Relaxed surfaces of MoTe3O9 (P31c)

Miller indices refer to the conventional cell with roughly a = 9.4 Å, c = 9.6 Å. A slab's termination, or an adsorbate's site, needn't be the most stable one. Unless it was free, the lattice is the bulk crystal's, which may come from another functional.

A (0001) slab (8 Mo, 72 O and 24 Te atoms), relaxed in r2SCAN+rVV10 with the first 52 atoms held:
104
Lattice="9.4725 0 0 -4.7362 8.2034 0 0 0 31.3704" pbc="T T F"
O 5.474 1.352 12.022
O 3.171 2.787 12.022
Te 0.963 2.993 12.032
O 5.565 4.064 12.022
Te -2.626 5.872 12.032
Te 1.662 7.541 12.032
O 7.963 0.202 12.433
O 0.929 1.207 12.433
O 5.316 6.795 12.433
O -0.999 3.255 12.506
O 2.417 5.711 12.506
O -1.418 7.441 12.506
Mo 4.736 2.734 12.884
Mo 0 0 13.799
O 1.25 3.676 13.803
O -2.178 5.282 13.803
O 0.927 7.448 13.803
O 3.917 1.42 14.285
O 6.284 2.683 14.285
O 4.007 4.101 14.285
Te -1.481 3.414 14.366
Te 2.52 5.213 14.366
Te -1.039 7.779 14.366
O -0.728 1.423 14.617
O 3.868 6.862 14.617
O -3.14 8.123 14.617
Te 6.398 0.662 16.763
Te 2.111 2.331 16.763
O 0.828 4.139 16.753
Te 5.7 5.21 16.763
O -1.566 5.416 16.753
O 0.737 6.851 16.753
O 3.318 0.763 17.238
O 0.58 1.408 17.165
O 7.153 2.492 17.238
O 3.738 4.949 17.238
O -3.807 6.997 17.165
O 3.227 8.002 17.165
Mo 0 5.469 17.616
Mo 0 0 18.531
O 5.664 0.755 18.535
O 2.559 2.921 18.535
O 5.986 4.527 18.535
O -0.729 4.103 19.017
O 1.548 5.521 19.017
O -0.819 6.783 19.017
Te 3.697 0.424 19.098
Te 7.256 2.99 19.098
Te 3.255 4.789 19.098
O 1.596 0.081 19.349
O 8.605 1.342 19.349
O 4.008 6.781 19.349
O 0.857 4.141 7.304
O -1.578 5.391 7.304
O 0.721 6.875 7.304
Te 6.302 0.635 7.357
Te 2.136 2.428 7.357
Te 5.771 5.14 7.357
O 0.632 1.386 7.55
O -3.852 6.963 7.55
O 3.22 8.058 7.55
O 3.396 0.874 7.832
O 7.018 2.504 7.832
O 3.795 4.826 7.832
Mo 0 5.469 8.142
Mo 0 0 8.939
O 5.691 0.658 9.163
O 2.461 2.946 9.163
O 6.057 4.6 9.163
O -0.695 4.087 9.539
O 1.544 5.558 9.539
O -0.849 6.762 9.539
Te 3.688 0.404 9.672
Te 7.279 2.992 9.672
Te 3.242 4.807 9.672
O 1.586 0.059 9.773
O 8.628 1.344 9.773
O 3.995 6.801 9.773
O 5.447 1.337 21.429
O 3.17 2.818 21.429
O 5.591 4.049 21.429
Te 0.969 2.956 21.523
Te -2.661 5.886 21.523
Te 1.692 7.565 21.523
O 7.967 0.251 21.966
O 0.97 1.178 21.966
O -0.99 3.222 21.997
O 2.441 5.736 21.997
O 5.271 6.775 21.966
O -1.451 7.45 21.997
Mo 4.736 2.734 22.3
O 1.27 3.695 23.267
O -2.171 5.256 23.267
O 0.901 7.456 23.267
Mo 0 0 23.351
O 3.857 1.473 23.676
O 6.269 2.603 23.676
O 4.084 4.127 23.676
Te -1.544 3.388 23.824
Te 2.574 5.172 23.824
Te -1.03 7.847 23.824
O -0.653 1.459 24.157
O 3.799 6.908 24.157
O -3.146 8.039 24.157

A (10-10) slab (8 Mo, 72 O and 24 Te atoms), relaxed in r2SCAN+rVV10:
104
Lattice="9.4725 0 0 0 9.4634 0 0 0 30.9888" pbc="T T F"
O 0.8 0.766 7.536
O 4.853 7.25 7.697
O 5.626 3.3 7.818
O 3.74 1.558 7.974
Te 3.587 3.41 8.026
Te 6.028 1.455 8.21
O 7.951 1.937 8.186
O 1.487 3.233 8.447
Te 3.28 7.958 8.402
Mo 0.277 1.894 8.688
Te 6.634 6.586 8.799
O 7.102 8.367 8.82
O 2.48 6.284 8.869
O 3.873 3.73 9.895
O 5.698 1.556 10.03
O 8.813 3.443 10.067
O 5.331 6.296 10.143
O 3.841 8.481 10.123
O 0.667 1.018 10.198
O 7.998 6.45 10.371
O 0.923 7.644 10.616
Te 1.636 5.864 10.666
Te 8.483 8.226 10.917
O 3.168 1.537 11.148
Mo 4.755 2.832 11.36
O 6.269 3.705 11.427
O 6.251 8.487 11.493
O 3.138 6.247 11.621
Mo 4.791 7.532 11.551
Te 8.48 3.476 11.847
Te 1.674 1.081 12.104
O 8.012 1.606 12.172
O 0.913 2.85 12.293
O 5.279 1.48 12.691
O 3.887 3.695 12.659
O 0.646 5.747 12.741
O 5.592 6.206 12.723
O 8.621 8.001 12.789
O 3.934 8.388 12.895
Te 6.802 1.11 13.686
O 2.498 1.594 13.902
Mo 9.426 6.662 14.103
O 1.497 8.028 14.057
O 7.818 5.828 14.21
O 7.133 2.884 14.299
Te 2.535 3.473 14.354
Te 5.713 5.842 14.543
O 3.719 6.301 14.759
Te 3.183 8.148 14.845
O 5.946 7.638 15.138
O 5.483 1.086 15.519
O 3.988 3.388 15.501
O 0.747 5.817 15.47
O 8.724 8.12 15.488
O 1.21 2.907 15.85
Te 7.919 3.416 16.144
O 8.455 1.569 16.229
Te 0.976 1.11 16.446
Te 7.271 8.204 16.635
O 2.397 7.616 16.689
O 3.082 1.096 16.779
Mo 4.69 1.93 16.886
O 6.234 3.297 16.932
O 7.235 6.326 17.087
Te 2.066 5.842 17.303
O 8.67 3.656 18.094
O 5.382 1.015 18.248
O 3.885 3.269 18.199
O 0.856 1.474 18.266
O 0.543 6.212 18.297
O 8.623 8.427 18.33
O 5.649 7.582 18.695
O 3.276 6.338 18.817
Te 6.411 5.813 18.885
Te 3.744 8.208 19.141
O 7.875 1.515 19.368
Mo 0.055 2.8 19.438
O 1.515 3.756 19.496
Mo 0.018 7.564 19.629
O 1.533 8.437 19.561
O 7.905 6.269 19.841
Te 3.747 3.495 20.072
Te 6.372 1.132 20.323
O 5.66 2.912 20.373
O 3.262 1.718 20.618
O 0.595 1.564 20.846
O 5.403 5.75 20.79
O 8.577 3.75 20.866
O 4.077 8.175 20.922
O 0.962 6.288 20.958
O 8.609 8.462 21.093
O 7.216 1.552 22.12
Te 1.898 1.854 22.19
O 2.365 3.635 22.168
Mo 5.013 6.626 22.3
O 6.223 7.964 22.542
Te 8.016 3.226 22.587
Te 1.291 6.187 22.779
O 3.215 6.669 22.802
O 8.476 6.29 23.015
Te 8.323 8.142 22.963
O 0.89 8.032 23.171
O 0.117 2.518 23.292
O 5.536 5.497 23.452

A (10-12) slab (12 Mo, 108 O and 36 Te atoms), relaxed in r2SCAN+rVV10 with the first 82 atoms held:
156
Lattice="9.4725 0 0 0 18.9405 0 0 0 29.8471" pbc="T T F"
O 8.474 0.349 11.77
Mo 4.736 0.989 11.837
O 5.565 8.811 11.792
O 5.565 18.347 11.754
O 1.596 4.293 11.932
Te 8.434 13.2 11.967
O 6.332 13.623 12.012
Te 0.963 7.889 12.336
O 3.917 2.827 12.394
O 3.171 7.705 12.43
O 8.474 8.352 12.616
O 3.868 12.531 12.642
O 8.744 2.991 12.683
O 7.295 10.757 12.727
Te 6.847 16.785 12.667
O 6.284 1.734 13.025
O 2.417 17.162 12.997
O 1.25 0.632 13.104
O 5.474 6.462 13.147
Mo 4.736 8.09 13.204
Te 2.52 10.978 13.249
Te 7.991 1.14 13.461
O 1.25 9.365 13.529
Te 1.662 15.34 13.5
O 5.316 16.186 13.475
O 0.929 6.541 13.576
O 4.007 0.505 13.734
O 4.007 9.974 13.735
O 8.054 15.664 13.861
O 7.295 18.181 13.907
O 7.963 5.671 14.078
Te 7.991 9.419 14.148
Te 6.398 4.722 14.162
O 3.227 14.792 14.28
O 6.284 8.745 14.443
Te 2.52 18.522 14.36
O 0.737 13.589 14.498
O 3.318 4.872 14.623
O 5.666 13.921 14.782
O 0.58 4.276 14.882
Te 2.111 3.276 14.996
O 0.927 16.305 14.989
O 3.917 7.652 15.074
O 7.907 12.347 15.215
Te 5.7 12.173 15.327
Mo 0 6.179 15.363
O 8.744 7.82 15.36
Mo 4.736 15.649 15.363
O 3.868 17.22 15.4
O 7.153 3.374 15.488
Te 8.434 16.3 15.641
O 5.664 5.526 15.743
O 0.828 1.705 15.891
O 0.828 11.24 15.853
O 3.738 12.183 15.869
Mo 0 12.823 15.936
O 6.332 16.127 16.03
Te 3.697 6.094 16.065
O 1.596 6.517 16.111
Te 5.7 0.783 16.434
O 7.907 0.599 16.529
O 8.654 14.662 16.493
O 3.738 1.246 16.715
O 8.605 5.425 16.741
O 2.559 3.651 16.825
Te 2.111 9.679 16.765
O 4.008 14.825 16.782
O 7.153 10.056 17.096
O 1.548 13.568 17.124
O 5.986 12.466 17.203
O 0.737 18.296 17.246
Mo 0 0.984 17.302
Te 7.256 3.872 17.347
O 5.986 2.259 17.628
Te 6.398 8.233 17.599
O 0.58 9.08 17.574
Te 3.255 12.975 17.559
O 5.666 18.376 17.675
O 8.744 2.868 17.833
O 8.744 12.34 17.832
O 3.318 8.557 17.96
O 2.559 11.075 18.005
O 6.677 17.116 7.445
O 0.766 15.798 7.635
Te 5.863 15.069 8.222
O 7.844 14.755 8.417
O 3.85 15.657 8.534
Te 2.203 5.03 8.796
Mo 0.063 15.159 9.021
O 0.786 13.506 9.068
Te 7.116 17.82 9.096
O 0.587 4.291 9.3
O 5.567 13.704 9.493
O 8.776 17.116 9.533
Te 6.204 3.42 9.649
O 3.403 3.87 9.83
O 6.062 16.336 9.791
O 2.447 6.397 9.962
O 3.233 12.734 9.954
O 7.941 3.008 10.077
Te 1.612 11.869 10.071
Te 3.353 16.339 10.207
O 5.517 1.74 10.286
O 1.548 15.878 10.263
O 0.906 2.017 10.586
O 8.047 11.922 10.559
O 5.33 11.356 10.752
Te 6.85 10.302 10.953
O 8.658 14.761 11.018
O 3.233 0.513 11.096
O 5.695 4.5 11.059
Te 0.921 0.321 11.236
Mo 9.409 3.869 11.249
Mo 4.783 13.188 11.223
O 8.636 5.367 11.321
O 3.923 14.911 11.34
O 2.391 10.509 11.402
Te 3.585 4.536 11.695
O 0.935 12.666 11.666
Te 3.284 2.244 18.322
Te 1.521 16.784 18.253
O 3.237 17.384 18.287
Te 7.259 11.426 18.431
O 1.553 1.578 18.471
O 5.452 6.57 18.495
O 7.945 7.711 18.454
O 8.098 16.891 18.546
O 0.924 6.861 18.964
O 8.702 0.531 19.097
O 5.657 9.263 19.06
O 5.369 16.088 19.109
O 3.109 5.283 19.224
Te 7.076 15.377 19.17
Te 1.04 5.058 19.315
Mo 0.03 8.602 19.418
O 4.006 0.731 19.451
O 8.548 10.106 19.527
Mo 4.744 18.016 19.591
Te 3.759 9.171 19.745
O 5.54 4.185 19.759
O 8.49 5.11 19.903
Mo 4.754 5.681 19.928
O 0.914 17.312 19.925
O 1.538 9.17 20.114
Te 8.399 18.014 20.252
O 6.412 18.381 20.265
O 3.865 7.56 20.573
O 7.684 15.901 20.84
O 2.518 2.908 20.87
O 8.807 7.764 21.011
O 3.944 17.445 20.957
O 6.276 6.511 21.062
O 1.248 5.309 21.266
Te 8.021 6.082 21.441
O 4.078 5.204 21.809
Te 2.57 4.166 22.161

A (10-11) slab (8 Mo, 72 O and 24 Te atoms), relaxed in r2SCAN+rVV10 with the first 44 atoms held:
104
Lattice="9.4725 0 0 4.7362 12.5241 0 0 0 29.007" pbc="T T F"
O 8.474 9.81 11.822
O 5.565 8.914 12.116
O 3.227 3.07 12.261
O 8.654 5.268 12.554
O 6.284 11.53 12.555
Te 1.662 2.201 12.651
O 4.008 5.521 12.769
O 8.054 2.494 13.038
O 10.723 10.515 12.99
Te 7.991 11.112 13.16
Mo 4.736 3.971 13.309
O 5.316 2.016 13.478
Te 6.847 7.738 13.489
O 13.48 10.601 13.626
O 11.889 8.202 13.678
Te 6.847 1.108 13.912
O 10.4 3.479 13.882
O 6.332 4.536 13.905
Te 8.434 4.121 14
O 7.295 9.463 14.203
O 2.417 1.361 14.345
O 5.316 7.436 14.449
Te 11.993 9.933 14.52
Te 11.135 6.644 14.75
O 3.868 3.71 14.858
O 8.054 7.069 14.985
O 10.301 12.44 15.272
O 7.295 2.061 15.518
O 3.227 6.382 15.665
O 10.4 8.044 15.84
Te 2.52 2.441 15.939
O 3.868 9.043 15.93
Te 5.7 11.747 16.088
O 7.907 11.604 16.237
O 13.21 12.277 16.201
O 10.21 5.317 16.265
O 5.666 5.724 16.425
Mo 4.736 7.546 16.408
Te 8.434 8.252 16.459
O 1.25 1.009 16.732
O 4.007 1.651 16.727
Mo 9.472 12.221 16.842
O 6.332 8.217 16.882
Te 7.991 1.262 17.299
Te 7.011 0.64 7.485
O 5.37 0.147 8.153
O 7.352 2.245 8.302
O 6.762 6.309 8.373
Te 6.181 11.901 8.801
O 12.903 12.345 8.822
O 10.247 5.201 9.055
O 7.957 11.757 9.265
O 0.947 0.927 9.698
O 4.005 1.845 9.741
Te 7.11 7.507 9.717
Te 5.876 4.566 9.845
O 3.805 5.252 9.914
O 5.548 10.583 10.021
Mo 4.691 0.363 10.142
O 7.857 4.376 10.13
O 10.355 10.896 10.109
Te 8.349 1.176 10.298
O 8.754 7.013 10.442
Mo 9.533 5.011 10.568
O 6.392 0.885 10.675
O 6.033 6.335 10.846
O 10.251 3.473 11.144
Te 3.355 6.504 11.197
O 12.682 9.725 11.179
Te 10.389 9.56 11.336
O 5.595 3.753 11.506
O 11.046 6.097 11.527
O 13.459 12.301 11.532
O 3.943 0.011 11.752
Mo 4.698 10.45 11.752
O 10.33 10.539 17.211
O 7.82 4.415 17.299
Te 5.796 4.197 17.443
O 6.295 0.634 17.728
O 5.663 10.835 17.659
O 8.631 7.032 17.826
Mo 9.47 5.006 17.867
O 3.722 4.407 17.992
O 3.998 7.242 18.109
O 10.208 3.528 18.258
O 12.745 10.158 18.621
O 8.783 12.3 18.647
Te 11.017 9.571 18.741
O 10.999 6.117 18.755
O 8.778 0.194 18.912
O 8.118 9.758 18.999
O 5.939 5.186 19.175
Te 3.291 5.791 19.164
O 7.102 2.763 19.552
Mo 4.749 11.209 19.599
O 8.716 5.216 19.807
O 5.402 9.193 19.823
Te 7.103 8.538 20.092
O 10.394 10.626 20.146
O 6.454 11.744 20.068
Te 8.416 11.355 20.272
Te 7.201 4.337 20.432
O 13.466 11.136 21.101
O 7.741 9.622 21.477
